Relaxed surfaces of Bi3O3S (R-3)

Miller indices refer to the conventional cell with roughly a = 6.9 Å, c = 20.5 Å. A slab's termination, or an adsorbate's site, needn't be the most stable one. Unless it was free, the lattice is the bulk crystal's, which may come from another functional.

A (11-23) slab (24 Bi, 24 O and 8 S atoms), relaxed in r2SCAN:
56
Lattice="7.8877 0 0 3.041 11.6047 0 0 0 26.0166" pbc="T T F"
O 7.432 2.638 7.463
O 8.11 6.009 7.844
O 9.092 10.171 8.115
Bi 7.608 8.449 8.214
Bi 6.752 4.466 8.341
Bi 5.433 0.484 8.49
S 5.919 10.81 8.466
Bi 1.161 1.939 8.64
Bi 2.213 5.638 8.698
S 4.995 7.202 8.69
Bi 3.378 9.402 8.893
O 9.635 7.664 9.199
O 7.491 0.718 9.418
O 8.645 3.992 9.456
O 7.436 8.652 10.342
O 5.16 0.228 10.601
O 6.259 4.409 10.678
Bi 4.767 2.954 11.336
S 2.95 5.468 11.315
Bi 6.451 10.54 11.258
S 1.821 1.539 11.432
Bi 5.466 7.055 11.382
Bi 9.211 8.064 11.55
Bi 7.324 0.168 11.575
Bi 8.086 4.249 11.909
O 7.721 6.518 12.112
O 6.58 2.122 12.189
O 8.195 9.782 12.647
O 4.539 3.417 13.37
O 6.154 11.077 13.827
O 5.014 6.681 13.904
Bi 4.648 8.949 14.108
Bi 2.369 1.426 14.442
Bi 3.524 5.135 14.467
S 7.872 0.054 14.585
Bi 7.269 6.144 14.635
S 9.784 7.73 14.701
Bi 7.967 10.244 14.681
Bi 6.283 2.659 14.759
O 6.475 8.789 15.339
O 4.533 1.365 15.415
O 5.298 4.547 15.675
O 2.203 0.876 16.598
O 4.089 9.206 16.561
O 3.1 5.534 16.817
Bi 1.468 3.796 17.124
S 7.739 5.996 17.327
Bi 2.634 7.56 17.319
Bi 3.686 11.26 17.376
Bi 4.261 1.109 17.527
S 6.815 2.389 17.55
Bi 5.983 8.732 17.675
Bi 5.127 4.749 17.802
O 3.642 3.028 17.902
O 4.624 7.189 18.172
O 5.302 10.561 18.554

A (01-12) slab (12 Bi, 12 O and 4 S atoms), relaxed in r2SCAN with the first 11 atoms held:
28
Lattice="6.9262 0 0 0 7.8877 0 0 0 24.4813" pbc="T T F"
Bi 1.241 4.212 10.209
Bi 2.495 0.5 10.528
O 4.511 1.433 10.542
O 2.415 2.179 12.067
Bi 4.431 3.111 12.081
Bi 5.685 7.287 12.4
O 0.802 0.016 12.95
S 0 4.765 13.045
O 5.313 1.475 13.265
Bi 2.209 6.437 13.846
Bi 1.254 2.021 13.934
Bi 2.294 2.602 7.4
O 4.222 3.093 7.954
O 1.674 4.431 8.138
S 3.542 7.752 8.091
Bi 5.608 1.681 8.747
Bi 4.743 5.404 8.999
O 1.617 2.073 9.371
O 6.144 3.533 9.934
S 6.871 6.773 9.885
O 5.003 6.969 14.565
S 3.439 3.734 14.749
O 2.679 0.553 14.836
Bi 4.747 1.149 15.379
O 1.028 6.402 15.63
Bi 5.939 5.525 15.77
Bi 0.817 0.311 16.859
O 5.861 7.216 17.122

A (11-26) slab (30 Bi, 30 O and 10 S atoms), relaxed in r2SCAN:
70
Lattice="10.4971 0 0 -4.5701 11.092 0 0 0 26.5419" pbc="T T F"
O 3.876 6.635 7.323
S 2.236 0.826 7.365
Bi 4.983 0.176 7.794
Bi 3.249 3.293 7.845
O 5.066 2.307 7.961
Bi 1.972 7.298 8.002
O 2.087 9.366 8.052
Bi 5.16 6.617 8.984
Bi 3.721 10.347 9.225
O 6.655 0.594 9.265
O 4.472 4.67 9.355
Bi 7.077 2.924 9.456
S -2.266 5.579 9.713
O 3.368 7.622 9.709
O -0.517 10.919 9.69
S 9.542 1.847 9.798
O 2.637 2.817 9.822
Bi 1.907 0.67 10.08
O 0.898 6.808 10.06
Bi 0.348 4.671 10.187
Bi -1.468 8.5 10.426
Bi 4.004 3.83 11.359
Bi 5.202 0.281 11.532
O 2.187 5.004 11.561
Bi 2.384 7.2 11.646
O -0.002 9.326 11.867
S 3.524 10.121 11.854
O 3.215 1.077 11.955
S 5.06 6.372 12.035
O -0.495 4.506 12.115
Bi 7.921 5.287 12.394
O -2.01 7.476 12.353
Bi 6.456 9.172 12.546
O 0.512 0.324 12.641
Bi 9.206 1.614 12.629
Bi -0.565 8.433 13.913
O -2.368 9.723 13.901
Bi 2.185 0.875 13.996
Bi 0.72 4.761 14.148
O 0.153 2.572 14.189
O -1.361 5.541 14.427
S 3.581 3.675 14.507
O 5.426 8.97 14.587
O 8.643 0.722 14.675
S 0.547 11.018 14.688
Bi 6.257 2.847 14.896
O 6.453 5.043 14.981
Bi 3.439 9.766 15.01
Bi 4.636 6.218 15.183
Bi -0.388 1.547 16.116
Bi -2.204 5.376 16.355
O 7.743 3.239 16.482
Bi -3.763 9.378 16.462
O 6.004 7.231 16.719
S -0.901 8.2 16.744
O 5.273 2.426 16.833
S 0.41 4.469 16.829
O 4.587 10.221 16.851
Bi 1.563 7.124 17.086
O 4.169 5.377 17.187
O 1.986 9.454 17.277
Bi 0.35 10.793 17.317
Bi 3.481 3.431 17.558
O 6.553 0.682 18.489
Bi 6.669 2.75 18.54
O 3.575 7.741 18.581
Bi 5.392 6.754 18.697
Bi 3.658 9.872 18.748
O 4.765 3.413 19.219
S 6.405 9.222 19.177
